Relaxed structures from a DFT study of Cl on O's site in amorphous In-Ga-Zn oxide (In:Ga:Zn = 1:1:2)

They can include metastable forms and reference structures, such as a clean host or a free molecule. Learned potentials proposed many of the starting structures, and made any amorphous part.

A periodic cell (ClGa18In18O89Zn36, charge +1), relaxed in r2SCAN:
162
Lattice="12.7258 0 0 0 12.7258 0 0 0 12.7258" pbc="T T T"
Zn 6.233 10.177 0.021
O 7.211 11.789 0.015
In 3.507 2.222 0.144
In 6.554 5.973 0.065
O 4.388 4.091 0.237
Zn 10.724 7.2 0.236
Ga 0.631 8.832 0.276
O 12.463 1.053 0.362
O 9.911 2.44 0.44
O 9.979 12.238 0.418
Zn 0.756 5.556 0.57
O 7.58 7.781 0.582
O 12.349 10.342 0.736
O 2.303 8.425 0.777
Ga 8.3 3.132 1.023
O 12.55 7.304 0.969
In 0.971 12.151 1.062
O 7.011 1.804 1.164
O 12.279 4.276 1.336
O 2.222 1.208 1.417
Zn 3.547 9.723 1.475
Zn 8.461 11.611 1.521
O 2.531 5.502 1.593
O 9.498 9.777 1.633
Zn 10.763 0.926 1.675
Zn 0.444 2.501 1.751
O 5.568 9.759 1.843
O 5.617 5.878 2.002
Ga 8.77 8.116 2
Ga 4.199 4.673 2.11
O 10.201 6.883 2.174
Zn 10.69 4.907 2.361
Zn 2.368 7.256 2.394
O 2.393 11.012 2.375
O 8.906 4.08 2.499
O 4.397 2.804 2.621
In 11.175 10.703 2.558
O 4.978 12.688 2.74
Zn 3.121 0.092 2.825
Zn 5.997 1.567 2.849
In 5.697 7.794 2.842
Zn 12.032 7.423 2.872
O 11.687 1.966 3.001
O 0.003 12.1 2.959
O 9.998 12.316 3.127
O 3.708 8.321 3.203
Ga 5.748 11.094 3.162
O 7.495 11.564 3.208
O 7.687 8.015 3.447
O 1.465 2.862 3.521
O 11.954 9.141 3.672
O 0.999 6.866 3.876
O 3.465 4.84 4.026
Ga 3.256 2.954 4.056
Ga 8.062 3.808 4.078
Zn 0.289 1.04 4.198
O 7.159 2.192 4.217
In 1.054 4.793 4.15
O 11.59 4.812 4.166
In 1.144 10.762 4.191
Ga 8.858 11.713 4.395
Zn 10.966 2.894 4.489
O 2.09 0.053 4.555
O 5.252 10.401 4.749
O 7.138 5.091 4.932
O 5.529 7.403 5.023
In 7.637 7.094 5.316
In 3.97 8.835 5.298
O 9.277 3.128 5.372
Zn 4.398 5.866 5.393
O 1.926 9.283 5.408
O 9.37 10.27 5.449
In 11.155 9.097 5.638
Zn 10.984 5.795 5.674
Ga 1.325 7.521 5.69
O 12.34 10.871 5.665
O 12.098 1.902 5.847
O 3.323 2.343 5.756
O 9.73 7.235 5.83
O 8.633 0.07 5.905
Ga 8.021 1.788 5.885
Ga 3.003 0.537 6.084
O 1.332 4.61 6.194
O 2.969 7.061 6.424
O 12.344 7.346 6.369
O 4.738 0.082 6.532
Zn 5.641 11.152 6.472
Zn 6.587 4.186 6.603
Zn 10.806 1.175 7.005
O 6.7 2.303 7.047
Zn 0.056 3.37 7.001
O 4.878 4.924 6.996
In 3.033 3.843 7.313
O 11.118 4.556 7.34
O 4.409 9.708 7.254
In 8.982 11.208 7.31
Zn 0.202 11.61 7.303
O 7.396 7.473 7.394
O 1.966 12.6 7.445
O 8.16 5.003 7.679
O 7.025 10.503 7.678
Ga 5.436 1.192 7.837
Zn 9.216 7.031 7.786
O 9.28 1.998 7.871
Zn 6.091 8.777 7.873
O 11.081 12.227 7.854
Ga 9.526 3.83 8.101
Zn 12.002 6.23 8.117
Cl 10.448 9.304 8.163
O 1.304 2.891 8.424
Zn 3.399 6.769 8.375
In 2.857 10.34 8.404
O 4.031 2.173 8.476
O 0.84 10.315 8.626
In 6.611 5.888 8.93
O 5.222 7.413 8.999
O 6.361 0.242 9.081
O 0.799 6.122 9.107
In 2.315 1.107 9.241
Zn 8.107 1.094 9.203
O 3.218 4.958 9.171
O 10.451 6.787 9.284
O 8.83 11.909 9.325
O 2.909 8.486 9.643
Zn 6.935 11.167 9.614
O 3.403 11.907 9.748
Ga 10.649 12.192 9.654
O 6.108 4.148 9.929
Zn 4.346 3.53 10.008
O 9.364 3.974 9.957
In 1.347 4.296 10.1
O 0.614 0.324 10.181
Zn 11.218 8.581 10.29
Zn 1.437 7.387 10.384
O 10.71 1.058 10.532
Ga 9.54 5.711 10.542
O 7.859 6.546 10.607
In 0.67 10.93 10.582
O 11.3 10.817 10.654
Zn 7.63 3.447 10.804
In 4.701 8.503 10.767
O 6.69 9.564 10.756
O 2.809 2.608 10.908
O 7.713 1.508 11.175
O 12.566 3.271 11.179
O 0.289 8.769 11.15
Ga 12.389 1.46 11.259
Zn 8.096 8.346 11.415
Ga 3.712 11.768 11.547
O 1.678 5.806 11.626
O 9.997 8.611 11.792
Zn 9.426 0.93 11.953
O 10.528 5.577 12.039
O 4.889 6.886 12.006
O 4.376 10.147 12.111
O 1.97 11.43 12.124
O 4.679 0.545 12.2
Ga 6.532 0.721 12.436
Zn 11.163 3.803 12.402
Zn 3.419 5.736 12.385
O 7.721 4.347 12.532
Zn 10.495 10.461 12.454

A periodic cell (ClGa18In18O89Zn36, charge +1), relaxed in HSE06:
162
Lattice="12.7258 0 0 0 12.7258 0 0 0 12.7258" pbc="T T T"
Zn 6.207 10.203 0.024
O 7.198 11.801 0.046
In 3.484 2.197 0.098
In 6.567 5.982 0.115
Zn 10.729 7.196 0.229
O 4.365 4.041 0.265
Ga 0.641 8.842 0.271
O 12.472 1.047 0.368
O 9.903 2.447 0.438
O 9.973 12.236 0.41
Zn 0.769 5.567 0.573
O 7.607 7.764 0.589
O 12.358 10.348 0.736
O 2.298 8.439 0.803
Ga 8.296 3.134 1.028
O 12.557 7.316 0.957
In 0.982 12.157 1.068
O 7.005 1.813 1.164
O 12.273 4.288 1.327
O 2.235 1.212 1.408
Zn 3.544 9.711 1.525
Zn 8.471 11.596 1.532
O 2.547 5.509 1.578
O 9.504 9.768 1.648
Zn 10.768 0.921 1.667
Zn 0.427 2.513 1.759
O 5.568 9.753 1.856
O 5.589 5.884 2.008
Ga 8.777 8.113 2.016
Ga 4.187 4.653 2.116
O 10.206 6.884 2.162
Zn 10.682 4.909 2.363
Zn 2.374 7.247 2.402
O 2.391 11.028 2.381
O 8.898 4.073 2.508
In 11.186 10.695 2.546
O 4.409 2.819 2.686
Zn 3.134 0.101 2.822
O 4.991 12.678 2.763
Zn 5.989 1.573 2.854
Zn 12.036 7.436 2.857
In 5.7 7.786 2.866
O 11.678 1.962 3.004
O 0.003 12.093 2.953
O 10.004 12.294 3.112
O 3.722 8.306 3.21
Ga 5.762 11.089 3.175
O 7.509 11.542 3.233
O 1.453 2.882 3.522
O 7.686 7.973 3.451
O 11.93 9.142 3.67
O 0.991 6.856 3.872
O 3.419 4.857 4.021
Ga 3.235 2.976 4.075
Ga 8.055 3.796 4.085
Zn 0.281 1.048 4.201
O 7.179 2.173 4.214
In 1.034 4.795 4.174
O 11.582 4.816 4.165
In 1.153 10.791 4.193
Ga 8.88 11.718 4.399
Zn 10.964 2.9 4.494
O 2.086 0.065 4.552
O 5.253 10.389 4.754
O 7.123 5.075 4.929
O 5.53 7.403 5.036
In 7.635 7.057 5.321
In 3.971 8.835 5.295
O 1.938 9.283 5.35
O 9.269 3.129 5.376
Zn 4.367 5.877 5.379
O 9.395 10.288 5.462
In 11.167 9.111 5.629
Zn 10.968 5.794 5.675
Ga 1.321 7.543 5.667
O 12.372 10.855 5.674
O 3.296 2.35 5.762
O 9.728 7.246 5.818
O 8.685 0.088 5.906
Ga 8.018 1.79 5.889
O 12.072 1.902 5.852
Ga 2.979 0.552 6.09
O 1.307 4.603 6.201
O 2.955 7.084 6.416
O 12.347 7.365 6.359
O 4.703 0.074 6.542
Zn 5.612 11.15 6.476
Zn 6.536 4.176 6.61
Zn 10.757 1.154 6.98
O 6.672 2.282 7.022
Zn 0.034 3.359 7.012
O 4.814 4.904 6.962
In 2.997 3.832 7.313
O 11.094 4.567 7.335
O 4.402 9.691 7.258
In 8.976 11.21 7.305
Zn 0.219 11.616 7.312
O 7.42 7.479 7.381
O 1.917 12.679 7.442
O 8.108 4.981 7.66
O 7.026 10.506 7.664
Ga 5.42 1.181 7.833
Zn 9.246 7.135 7.776
Zn 6.101 8.767 7.846
O 9.256 2.008 7.87
O 11.089 12.23 7.854
Ga 9.494 3.842 8.079
Zn 12.012 6.235 8.096
Cl 10.479 9.334 8.15
Zn 3.461 6.738 8.349
O 1.289 2.9 8.435
O 4.019 2.162 8.47
In 2.889 10.271 8.466
O 0.883 10.326 8.639
In 6.672 5.9 8.961
O 5.265 7.398 8.998
O 6.354 0.232 9.067
In 2.299 1.113 9.23
Zn 8.093 1.089 9.207
O 3.195 4.952 9.154
O 0.749 6.101 9.158
O 10.464 6.821 9.263
O 8.837 11.907 9.309
Zn 6.944 11.158 9.599
Ga 10.653 12.193 9.643
O 2.953 8.44 9.656
O 3.385 11.886 9.743
O 9.347 4.001 9.932
O 6.111 4.163 9.918
Zn 4.346 3.539 9.963
In 1.338 4.293 10.105
O 0.627 0.329 10.201
Zn 11.242 8.599 10.295
Zn 1.453 7.368 10.393
O 10.716 1.043 10.539
Ga 9.575 5.728 10.511
O 7.905 6.564 10.591
O 11.318 10.823 10.639
In 0.679 10.949 10.582
Zn 7.626 3.47 10.818
In 4.74 8.47 10.774
O 6.7 9.56 10.764
O 2.809 2.602 10.886
O 0.32 8.782 11.147
O 7.702 1.517 11.177
O 12.573 3.258 11.185
Ga 12.389 1.454 11.268
Zn 8.113 8.346 11.43
Ga 3.708 11.753 11.538
O 1.704 5.785 11.627
O 10.017 8.625 11.792
Zn 9.422 0.94 11.952
O 10.54 5.583 12.014
O 4.922 6.846 11.987
O 4.377 10.13 12.076
O 1.968 11.437 12.128
O 4.677 0.532 12.19
Ga 6.528 0.727 12.445
Zn 11.167 3.81 12.395
Zn 3.442 5.707 12.393
Zn 10.516 10.473 12.446
O 7.704 4.355 12.553

A periodic cell (ClGa18In18O89Zn36, charge -1), relaxed in r2SCAN:
162
Lattice="12.7258 0 0 0 12.7258 0 0 0 12.7258" pbc="T T T"
In 6.552 6.036 0.03
In 3.474 2.216 0.133
Zn 10.815 7.316 0.072
Zn 6.486 10.248 0.094
O 4.352 4.079 0.216
Ga 0.757 8.865 0.324
O 12.5 1.077 0.401
O 9.912 2.534 0.473
O 7.585 7.804 0.509
O 9.875 12.385 0.478
Zn 0.767 5.565 0.553
O 6.908 12.032 0.676
O 2.445 8.436 0.759
O 12.541 10.382 0.789
Ga 8.313 3.274 1.04
O 12.649 7.326 0.97
In 1.053 12.155 1.082
O 6.949 2.05 1.216
O 12.295 4.301 1.353
O 2.258 1.208 1.467
Zn 3.639 9.731 1.539
O 2.538 5.506 1.559
O 9.469 9.82 1.565
Zn 10.783 0.965 1.673
Zn 0.438 2.518 1.781
Zn 8.455 11.804 1.767
Ga 8.776 8.117 1.909
O 5.629 9.777 1.895
O 5.604 5.894 1.97
O 10.256 6.947 2.045
Ga 4.2 4.677 2.082
Zn 10.708 4.997 2.351
Zn 2.403 7.249 2.379
In 11.214 10.682 2.408
O 2.448 11.011 2.417
O 8.92 4.185 2.53
O 4.412 2.836 2.641
Zn 12.045 7.477 2.83
In 5.723 7.802 2.848
O 4.996 0.028 2.929
Zn 3.145 0.088 2.888
Zn 6.019 1.622 2.905
O 11.668 1.978 3.018
O 0.012 12.11 2.964
O 10.027 12.252 3.126
O 3.723 8.299 3.222
Ga 5.788 11.135 3.196
O 7.739 7.945 3.404
O 1.445 2.868 3.522
O 7.517 11.582 3.494
O 11.944 9.178 3.667
O 0.995 6.876 3.85
Ga 3.237 2.961 4.044
O 3.417 4.851 4.004
Ga 8.095 3.811 4.103
Zn 0.255 1.005 4.214
O 7.269 2.155 4.241
In 1.04 4.806 4.156
O 11.58 4.846 4.172
In 1.123 10.754 4.194
Zn 10.989 2.929 4.511
Ga 9 11.697 4.509
O 2.063 0.032 4.581
O 5.177 10.392 4.728
O 7.094 5.061 4.917
O 5.534 7.376 5.003
In 7.627 7.061 5.315
In 3.975 8.807 5.332
O 9.311 3.183 5.404
Zn 4.391 5.846 5.372
O 1.923 9.275 5.4
O 9.446 10.234 5.528
O 3.343 2.295 5.722
Zn 10.963 5.776 5.728
Ga 1.31 7.525 5.658
In 11.197 9.078 5.673
O 12.359 10.861 5.713
O 12.071 1.852 5.843
O 9.717 7.233 5.835
Ga 8.109 1.791 5.945
O 8.962 0.15 5.967
Ga 3.013 0.498 6.087
O 1.31 4.528 6.184
O 2.935 7.019 6.379
O 12.343 7.335 6.364
Zn 5.694 11.093 6.426
Zn 6.535 4.08 6.571
O 4.713 12.72 6.577
O 4.82 4.804 6.91
Zn 10.733 1.097 6.959
O 6.675 2.188 7.014
Zn 0.018 3.31 7.01
In 3.006 3.756 7.29
O 11.119 4.503 7.333
O 4.421 9.687 7.267
Zn 0.224 11.612 7.345
O 7.349 7.474 7.383
In 9.088 11.166 7.384
O 1.961 12.617 7.458
O 7.123 10.571 7.556
O 8.031 4.891 7.653
Zn 9.164 7.179 7.797
Ga 5.431 1.095 7.87
O 9.259 2.026 7.881
O 11.145 12.229 7.939
Zn 6.093 8.797 8.037
Ga 9.497 3.87 8.125
Zn 11.961 6.215 8.181
Zn 3.261 6.682 8.339
Cl 10.506 9.248 8.346
O 1.266 2.838 8.432
In 2.884 10.352 8.425
O 4.028 2.115 8.473
O 0.867 10.379 8.702
In 6.553 5.849 8.879
O 5.045 7.206 8.91
O 0.862 6.143 9.017
O 6.37 0.215 9.145
O 3.182 4.857 9.139
O 10.32 6.534 9.129
Zn 8.087 1.107 9.207
In 2.309 1.073 9.265
O 8.877 11.982 9.333
O 2.836 8.502 9.625
Zn 7.022 11.121 9.639
Ga 10.679 12.224 9.725
O 3.43 11.924 9.757
O 6.367 9.319 9.932
Zn 4.325 3.477 9.999
O 9.301 3.956 9.986
O 6.068 4.128 9.952
In 1.337 4.29 10.073
O 0.609 0.323 10.25
Zn 1.338 7.428 10.35
O 10.728 1.108 10.577
Ga 9.488 5.713 10.559
O 7.817 6.595 10.564
In 4.619 8.461 10.696
In 0.691 10.954 10.674
Zn 7.582 3.436 10.818
O 2.767 2.586 10.905
O 11.256 10.896 10.862
Zn 11.089 8.861 10.969
Zn 7.874 8.439 11.124
O 7.672 1.504 11.237
O 12.575 3.302 11.201
O 0.384 8.865 11.215
Ga 12.405 1.491 11.305
Ga 3.843 11.753 11.54
O 1.65 5.82 11.582
O 8.065 10.249 11.604
Zn 9.415 1.064 11.967
O 10.503 5.599 12.048
O 4.86 6.879 11.972
O 4.651 10.182 12.051
O 4.691 0.614 12.171
O 2.105 11.444 12.151
Zn 3.399 5.732 12.347
Zn 9.782 10.618 12.349
Zn 11.173 3.856 12.413
O 7.756 4.437 12.492
Ga 6.509 0.84 12.575

A periodic cell (ClGa18In18O89Zn36, charge -1), relaxed in HSE06:
162
Lattice="12.7258 0 0 0 12.7258 0 0 0 12.7258" pbc="T T T"
In 3.453 2.191 0.088
In 6.567 6.051 0.066
Zn 10.812 7.312 0.073
Zn 6.461 10.275 0.092
O 4.328 4.033 0.24
Ga 0.761 8.875 0.323
O 12.511 1.076 0.407
O 9.905 2.541 0.471
O 7.61 7.797 0.513
O 9.87 12.385 0.476
Zn 0.779 5.578 0.555
O 6.905 12.043 0.688
O 2.434 8.451 0.795
O 12.551 10.391 0.796
Ga 8.308 3.269 1.05
O 12.649 7.338 0.962
In 1.061 12.16 1.09
O 6.948 2.047 1.217
O 12.288 4.315 1.341
O 2.276 1.206 1.455
O 2.552 5.513 1.544
Zn 3.616 9.709 1.635
O 9.483 9.813 1.572
Zn 10.786 0.961 1.67
Zn 0.417 2.534 1.786
Zn 8.461 11.785 1.764
Ga 8.78 8.121 1.924
O 5.613 9.771 1.904
O 5.578 5.906 1.967
O 10.254 6.948 2.045
Ga 4.192 4.661 2.083
Zn 10.698 4.997 2.353
Zn 2.402 7.234 2.391
In 11.223 10.684 2.403
O 2.437 11.028 2.436
O 8.914 4.17 2.542
O 4.425 2.855 2.701
Zn 12.045 7.491 2.82
Zn 3.156 0.098 2.888
Zn 6.01 1.626 2.908
In 5.722 7.796 2.868
O 5.006 0.017 2.958
O 11.659 1.978 3.022
O 0.012 12.11 2.963
O 10.031 12.238 3.122
O 3.732 8.28 3.238
Ga 5.797 11.126 3.207
O 7.732 7.921 3.405
O 1.437 2.887 3.516
O 7.532 11.54 3.494
O 11.925 9.185 3.663
O 0.984 6.865 3.849
O 3.374 4.869 3.995
Ga 3.22 2.986 4.061
Ga 8.086 3.802 4.112
Zn 0.251 1.017 4.216
O 7.271 2.147 4.241
In 1.02 4.806 4.173
O 11.572 4.845 4.171
In 1.128 10.782 4.203
Zn 10.982 2.93 4.518
Ga 9.006 11.698 4.505
O 2.06 0.044 4.581
O 5.189 10.374 4.734
O 7.093 5.053 4.92
O 5.533 7.374 5.009
In 7.624 7.039 5.316
In 3.979 8.808 5.337
O 1.936 9.274 5.348
O 9.298 3.172 5.407
Zn 4.363 5.855 5.356
O 9.474 10.256 5.538
Ga 1.307 7.544 5.639
O 3.309 2.301 5.724
Zn 10.954 5.783 5.721
In 11.207 9.092 5.66
O 12.391 10.841 5.726
O 12.054 1.859 5.849
O 9.716 7.246 5.809
Ga 8.094 1.787 5.943
O 8.95 0.149 5.962
Ga 2.993 0.512 6.095
O 1.29 4.526 6.186
O 2.925 7.041 6.373
O 12.345 7.354 6.352
Zn 5.671 11.096 6.435
Zn 6.49 4.077 6.581
O 4.685 12.718 6.584
O 4.76 4.778 6.867
Zn 10.713 1.096 6.96
O 6.656 2.175 7.001
Zn 0 3.313 7.02
In 2.972 3.744 7.287
O 11.093 4.511 7.327
O 4.415 9.676 7.275
O 7.374 7.476 7.366
In 9.08 11.175 7.376
Zn 0.236 11.612 7.36
O 7.127 10.576 7.543
O 1.92 12.681 7.456
O 7.994 4.87 7.647
Zn 9.196 7.263 7.771
Ga 5.419 1.088 7.867
O 9.243 2.027 7.885
O 11.152 12.236 7.938
Zn 6.119 8.793 8.025
Ga 9.47 3.872 8.11
Zn 11.954 6.217 8.166
Zn 3.33 6.658 8.309
Cl 10.529 9.278 8.324
O 1.253 2.849 8.44
O 4.016 2.106 8.465
In 2.911 10.303 8.477
O 0.907 10.387 8.719
In 6.618 5.86 8.917
O 5.095 7.183 8.899
O 6.364 0.202 9.132
O 3.16 4.856 9.118
O 0.806 6.119 9.069
O 10.315 6.569 9.108
Zn 8.076 1.095 9.212
In 2.295 1.079 9.255
O 8.886 11.978 9.318
O 2.882 8.459 9.629
Zn 7.035 11.106 9.636
Ga 10.684 12.223 9.718
O 3.409 11.917 9.751
O 6.073 4.135 9.941
O 6.405 9.289 9.92
Zn 4.326 3.488 9.952
O 9.288 3.979 9.967
In 1.33 4.29 10.076
O 0.621 0.326 10.267
Zn 1.366 7.411 10.358
Ga 9.515 5.728 10.533
O 10.734 1.094 10.586
O 7.847 6.599 10.569
In 4.668 8.432 10.683
In 0.699 10.968 10.681
Zn 7.58 3.459 10.839
O 11.27 10.899 10.848
O 2.769 2.582 10.882
Zn 11.127 8.86 10.937
Zn 7.905 8.443 11.149
O 7.665 1.512 11.24
O 12.582 3.289 11.204
O 0.42 8.876 11.213
Ga 12.405 1.484 11.312
Ga 3.84 11.744 11.529
O 1.677 5.801 11.586
O 8.058 10.264 11.612
O 4.89 6.848 11.948
Zn 9.413 1.071 11.968
O 10.508 5.602 12.028
O 4.677 10.18 11.975
O 4.692 0.603 12.163
O 2.105 11.454 12.156
Zn 9.784 10.617 12.346
Zn 11.175 3.861 12.403
Zn 3.424 5.71 12.355
O 7.731 4.44 12.522
Ga 6.506 0.844 12.579

A periodic cell (Ga18In18O90Zn36), relaxed in r2SCAN:
162
Lattice="12.7258 0 0 0 12.7258 0 0 0 12.7258" pbc="T T T"
Zn 6.532 10.233 0.132
In 3.481 2.214 0.16
O 4.395 4.084 0.242
In 6.463 5.889 0.198
Ga 0.759 8.773 0.225
O 12.514 1.034 0.395
O 9.946 2.543 0.412
O 7.022 12.073 0.415
O 9.918 12.284 0.403
Zn 10.85 7.316 0.452
Zn 0.773 5.545 0.576
O 12.587 10.377 0.594
O 2.453 8.408 0.715
Ga 8.348 3.234 1.036
O 7.415 7.572 0.993
O 12.693 7.324 1.092
In 1.097 12.122 1.078
O 6.982 2.003 1.165
O 10.041 9.072 1.156
O 12.288 4.246 1.32
O 2.254 1.184 1.477
Zn 3.672 9.697 1.515
Zn 10.876 0.826 1.625
O 2.526 5.479 1.584
Zn 8.389 12.104 1.701
Zn 0.415 2.476 1.787
O 5.683 9.807 1.9
Ga 4.145 4.625 2.136
O 5.571 5.785 2.134
Ga 8.85 7.861 2.107
In 11.259 10.498 2.266
O 10.32 6.701 2.373
Zn 2.444 7.244 2.372
O 2.441 10.948 2.423
Zn 10.767 4.777 2.453
O 4.345 2.763 2.613
O 8.925 4.094 2.561
Zn 5.983 1.595 2.826
In 5.887 7.797 2.803
O 4.964 12.724 2.806
Zn 3.118 0.025 2.911
O 12.688 12.032 2.892
O 11.6 1.895 3.025
Zn 12.091 7.388 3.004
O 9.983 11.975 2.971
O 3.835 8.249 3.162
Ga 5.782 11.145 3.195
O 7.475 11.777 3.424
O 1.39 2.805 3.543
O 7.852 8.094 3.611
O 11.983 9.163 3.703
O 1.057 6.816 3.89
Ga 3.19 2.838 4.04
O 3.385 4.733 4.042
Ga 8.044 3.817 4.12
Zn 0.208 0.94 4.218
O 7.196 2.164 4.175
In 1.069 4.749 4.236
In 1.069 10.691 4.175
O 11.623 4.729 4.266
Ga 8.969 11.637 4.453
Zn 10.947 2.842 4.554
O 2.005 12.701 4.584
O 5.172 10.402 4.715
O 7.068 5.067 4.961
O 5.588 7.371 5.028
Zn 4.47 5.801 5.247
In 3.998 8.781 5.281
O 9.25 3.124 5.415
In 7.664 7.05 5.443
O 1.945 9.249 5.378
O 9.383 10.187 5.438
O 3.265 2.196 5.734
Zn 10.932 5.769 5.709
Ga 1.344 7.509 5.678
O 12.364 10.89 5.719
Ga 8.021 1.713 5.825
In 11.189 9.122 5.766
O 8.966 0.13 5.905
O 12.04 1.809 5.88
O 9.748 7.229 5.896
Ga 2.941 0.394 6.113
O 1.274 4.488 6.264
O 2.992 6.983 6.316
O 12.381 7.343 6.385
Zn 5.64 11.073 6.424
Zn 6.475 4.072 6.625
O 4.671 12.699 6.563
O 4.731 4.813 6.89
Zn 10.646 1.068 6.954
O 6.652 2.159 6.953
Zn 12.689 3.273 7.063
In 2.95 3.651 7.293
O 4.35 9.671 7.271
O 11.089 4.562 7.372
In 9.152 11.021 7.371
Zn 0.153 11.569 7.398
O 7.456 7.537 7.522
O 7.112 10.556 7.489
O 1.958 12.436 7.523
O 7.973 4.829 7.655
Ga 5.393 1.105 7.818
Zn 9.338 7.734 7.836
O 10.439 9.374 7.863
O 11.091 12.204 7.935
O 9.282 2.035 7.976
Zn 6.027 8.796 8.013
Ga 9.476 3.875 8.101
Zn 11.993 6.237 8.102
Zn 3.597 6.38 8.087
O 4.009 2.098 8.487
O 1.234 2.745 8.465
In 2.778 10.338 8.455
O 0.652 10.234 8.793
In 6.699 5.91 8.937
O 5.085 7.205 8.966
O 6.32 0.292 9.142
O 3.178 4.789 9.13
O 0.786 6.054 9.098
Zn 8.08 1.099 9.194
In 2.311 1.026 9.329
O 10.576 7.108 9.253
O 8.798 11.915 9.312
Zn 6.853 11.2 9.412
Zn 11.578 9.045 9.456
Ga 10.599 12.172 9.706
O 2.796 8.707 9.846
O 3.451 11.902 9.75
O 6.317 9.426 9.911
Zn 4.379 3.48 9.998
O 6.122 4.19 10
O 9.447 4.215 9.956
In 1.333 4.248 10.099
O 0.607 0.241 10.307
Zn 1.429 7.374 10.307
Ga 9.71 5.971 10.473
O 7.974 6.683 10.504
O 10.723 1.025 10.584
O 11.156 10.689 10.665
Zn 7.736 3.581 10.795
In 4.606 8.474 10.76
In 0.624 10.873 10.822
O 2.782 2.587 10.926
Zn 7.783 8.479 10.873
O 0.223 8.701 11.146
O 7.722 1.616 11.168
O 12.52 3.279 11.187
Ga 12.386 1.464 11.302
Ga 3.872 11.729 11.533
O 1.679 5.788 11.611
O 8.175 9.94 11.856
Zn 9.407 1.042 11.966
O 10.632 5.856 12.027
O 4.908 6.871 12.015
O 4.687 0.634 12.123
O 4.689 10.185 12.111
O 2.146 11.413 12.153
Zn 9.921 10.503 12.253
Ga 6.502 0.906 12.43
Zn 11.138 3.967 12.36
Zn 3.417 5.733 12.372
O 7.84 4.473 12.529
